Relaxed surfaces of Ti2TaC3 (Pnma)

Miller indices refer to the conventional cell with roughly a = 6.2 Å, b = 4.4 Å, c = 9.3 Å. A slab's termination, or an adsorbate's site, needn't be the most stable one. Unless it was free, the lattice is the bulk crystal's, which may come from another functional.

A (010) slab (36 C, 12 Ta and 24 Ti atoms), relaxed in r2SCAN:
72
Lattice="6.1902 0 0 0 9.2817 0 0 0 25.8493" pbc="T T F"
C 2.324 2.32 7.429
C 5.419 2.321 7.429
C 2.327 5.417 7.439
C 5.409 5.419 7.438
C 2.314 8.503 7.438
C 5.422 8.506 7.439
Ti 0.77 0.767 7.563
Ta 3.878 0.774 7.566
Ta 0.783 3.867 7.566
Ti 3.865 3.874 7.563
Ti 0.77 6.966 7.55
Ti 3.866 6.956 7.55
C 0.766 0.779 9.627
C 3.882 0.784 9.61
C 0.787 3.856 9.61
C 3.861 3.862 9.627
C 0.77 6.962 9.625
C 3.865 6.96 9.625
Ti 2.328 2.332 9.692
Ti 5.423 2.309 9.692
Ti 2.334 5.419 9.69
Ta 5.396 5.437 9.688
Ta 2.301 8.485 9.688
Ti 5.429 8.503 9.69
Ti 0.766 0.768 11.843
Ta 3.884 0.786 11.841
C 2.325 2.32 11.826
C 5.42 2.321 11.826
Ta 0.788 3.855 11.841
Ti 3.861 3.872 11.843
C 2.329 5.421 11.83
C 5.403 5.425 11.833
Ti 3.861 6.948 11.848
Ti 0.766 6.974 11.848
C 2.308 8.498 11.833
C 5.424 8.502 11.83
C 0.766 0.78 14.02
C 3.882 0.784 14.017
Ti 2.329 2.333 14.002
Ti 5.424 2.307 14.002
C 0.787 3.857 14.017
C 3.861 3.861 14.02
Ti 2.329 5.409 14.006
Ta 5.402 5.427 14.009
C 0.77 6.961 14.024
C 3.865 6.962 14.024
Ta 2.307 8.496 14.009
Ti 5.424 8.513 14.006
Ti 0.761 0.778 16.16
Ta 3.889 0.796 16.161
C 2.325 2.321 16.224
C 5.42 2.32 16.224
Ta 0.794 3.845 16.161
Ti 3.857 3.863 16.16
C 2.329 5.42 16.222
C 5.404 5.425 16.239
Ti 3.862 6.95 16.157
Ti 0.767 6.973 16.157
C 2.308 8.497 16.239
C 5.424 8.503 16.222
Ti 2.325 2.326 18.299
Ti 5.42 2.315 18.299
Ti 2.325 5.408 18.286
Ta 5.407 5.415 18.284
Ta 2.312 8.508 18.284
Ti 5.42 8.515 18.286
C 0.768 0.776 18.41
C 3.876 0.778 18.411
C 0.781 3.863 18.411
C 3.863 3.865 18.41
C 0.771 6.961 18.421
C 3.867 6.962 18.421

A (203) slab (60 C, 20 Ta and 40 Ti atoms), relaxed in r2SCAN:
120
Lattice="4.3797 0 0 0 26.2578 0 0 0 23.6911" pbc="T T F"
C 1.095 2.176 7.414
C 3.285 4.399 7.433
C 3.285 21.858 7.443
C 1.095 24.054 7.418
C 3.285 26.249 7.432
C 1.095 6.58 7.452
C 3.285 8.771 7.458
C 1.095 10.96 7.473
C 3.285 13.135 7.486
C 1.095 15.315 7.483
C 3.285 17.493 7.472
C 1.095 19.683 7.472
Ta 3.285 2.175 7.579
Ta 1.095 4.4 7.587
Ti 3.285 6.584 7.598
Ta 1.095 8.774 7.6
Ti 3.285 10.955 7.597
Ti 1.095 13.137 7.589
Ti 3.285 15.313 7.582
Ti 1.095 17.481 7.576
Ti 3.285 19.687 7.571
Ti 1.095 21.854 7.567
Ta 3.285 24.051 7.566
Ti 1.095 26.255 7.57
C 1.095 0.007 9.623
C 3.285 2.183 9.607
C 1.095 4.383 9.62
C 3.285 6.57 9.633
C 1.095 8.761 9.636
C 1.095 13.131 9.647
C 1.095 17.485 9.648
C 3.285 19.704 9.644
C 1.095 21.875 9.636
C 3.285 24.064 9.623
Ti 1.095 2.16 9.7
Ti 3.285 4.399 9.702
Ti 1.095 6.571 9.705
Ti 3.285 8.778 9.708
C 3.285 10.938 9.656
Ti 1.095 10.957 9.709
Ta 3.285 13.137 9.695
Ti 1.095 15.323 9.701
C 3.285 15.314 9.656
Ta 3.285 17.484 9.703
Ta 1.095 19.702 9.695
Ti 3.285 21.856 9.71
Ta 1.095 24.057 9.706
Ti 3.285 26.252 9.7
C 1.095 2.182 11.812
Ta 3.285 2.186 11.809
Ti 1.095 4.38 11.82
C 3.285 4.371 11.833
C 1.095 6.547 11.84
Ta 3.285 6.545 11.842
Ta 1.095 8.773 11.849
Ti 1.095 21.874 11.839
C 3.285 21.879 11.829
C 1.095 24.068 11.84
Ti 3.285 24.081 11.823
C 3.285 26.242 11.832
Ti 1.095 26.252 11.82
C 3.285 8.771 11.851
C 1.095 10.947 11.858
Ti 3.285 10.937 11.871
Ta 1.095 13.132 11.882
C 3.285 13.136 11.879
C 1.095 15.334 11.86
Ti 3.285 15.324 11.871
Ti 1.095 17.494 11.868
C 3.285 17.507 11.851
C 1.095 19.697 11.862
Ti 3.285 19.702 11.852
C 1.095 0.004 14.035
Ta 1.095 2.181 13.996
C 3.285 2.187 14.044
C 1.095 4.38 14.035
Ti 3.285 4.361 13.982
Ti 1.095 6.54 13.983
Ti 3.285 8.747 13.986
Ti 1.095 10.919 13.989
Ti 3.285 13.158 13.991
Ti 1.095 15.323 13.991
Ta 3.285 17.518 13.985
Ti 1.095 19.72 13.981
C 1.095 21.872 14.047
Ta 3.285 21.874 13.996
Ta 1.095 24.092 13.988
C 3.285 24.09 14.043
Ti 3.285 26.253 13.99
C 3.285 6.557 14.055
C 1.095 8.748 14.058
C 3.285 10.935 14.071
C 1.095 13.135 14.084
C 3.285 15.311 14.068
C 1.095 17.511 14.068
C 3.285 19.7 14.055
Ti 1.095 0.005 16.109
Ti 3.285 2.18 16.102
Ti 1.095 4.363 16.094
Ta 3.285 6.544 16.091
Ti 1.095 8.734 16.094
Ta 3.285 10.918 16.105
Ta 1.095 13.142 16.112
Ti 3.285 15.321 16.122
Ta 1.095 17.525 16.125
Ti 3.285 19.721 16.124
Ti 1.095 21.889 16.12
Ti 3.285 24.095 16.115
C 3.285 0.002 16.208
C 1.095 2.183 16.205
C 3.285 4.358 16.218
C 1.095 6.547 16.234
C 3.285 8.738 16.239
C 1.095 19.717 16.249
C 3.285 21.892 16.219
C 1.095 24.082 16.219
C 1.095 10.919 16.258
C 3.285 13.141 16.277
C 1.095 15.326 16.259
C 3.285 17.521 16.273

A (102) slab (36 C, 12 Ta and 24 Ti atoms), relaxed in r2SCAN with the first 28 atoms held:
72
Lattice="4.3797 0 0 0 15.4734 0 0 0 25.7427" pbc="T T F"
C 1.095 8.512 10.866
Ti 3.285 8.523 10.857
Ti 1.095 6.334 11.172
C 3.285 6.339 11.163
C 1.095 4.181 11.492
Ti 3.285 4.186 11.483
Ti 1.095 1.997 11.798
C 3.285 2.008 11.789
C 1.095 15.329 12.102
Ti 3.285 15.321 12.11
Ta 1.095 13.156 12.429
C 3.285 13.158 12.427
C 1.095 10.989 12.722
Ti 3.285 10.983 12.735
Ta 1.095 8.839 13.028
C 3.285 8.837 13.031
C 1.095 6.637 13.338
Ta 3.285 6.634 13.34
Ti 1.095 4.49 13.633
C 3.285 4.484 13.646
C 1.095 2.315 13.942
Ta 3.285 2.317 13.939
C 3.285 0.145 14.266
Ti 1.095 0.152 14.258
C 1.095 13.465 14.579
Ti 3.285 13.476 14.57
Ti 1.095 11.287 14.886
C 3.285 11.292 14.876
C 3.285 1.14 7.446
Ti 1.095 1.063 7.502
C 1.095 14.605 7.788
Ti 3.285 14.588 7.899
C 3.285 12.474 8.091
Ti 1.095 12.476 8.201
C 1.095 10.355 8.38
Ti 3.285 10.363 8.506
C 3.285 8.2 8.672
Ta 1.095 8.231 8.826
C 1.095 6.039 8.986
Ti 3.285 6.068 9.135
C 3.285 3.932 9.29
Ta 1.095 3.96 9.437
C 1.095 1.699 9.51
Ta 3.285 1.728 9.483
C 3.285 14.983 9.941
Ti 1.095 14.991 9.99
C 1.095 12.817 10.232
Ta 3.285 12.823 10.288
C 3.285 10.65 10.545
Ti 1.095 10.675 10.609
Ti 3.285 9.138 15.13
C 1.095 9.145 15.215
Ti 1.095 6.957 15.439
C 3.285 6.984 15.515
C 1.095 4.827 15.806
Ti 3.285 4.804 15.754
C 3.285 2.615 16.237
Ti 3.285 0.377 16.322
Ta 1.095 2.576 16.273
C 1.095 0.412 16.452
Ta 1.095 13.751 16.611
C 3.285 13.785 16.784
Ta 3.285 11.568 16.922
C 1.095 11.594 17.092
Ti 1.095 9.435 17.229
C 3.285 9.46 17.375
Ta 3.285 7.312 17.527
C 1.095 7.32 17.687
Ti 1.095 5.195 17.83
C 3.285 5.177 17.967
Ti 3.285 3.239 18.236
C 1.095 3.166 18.298
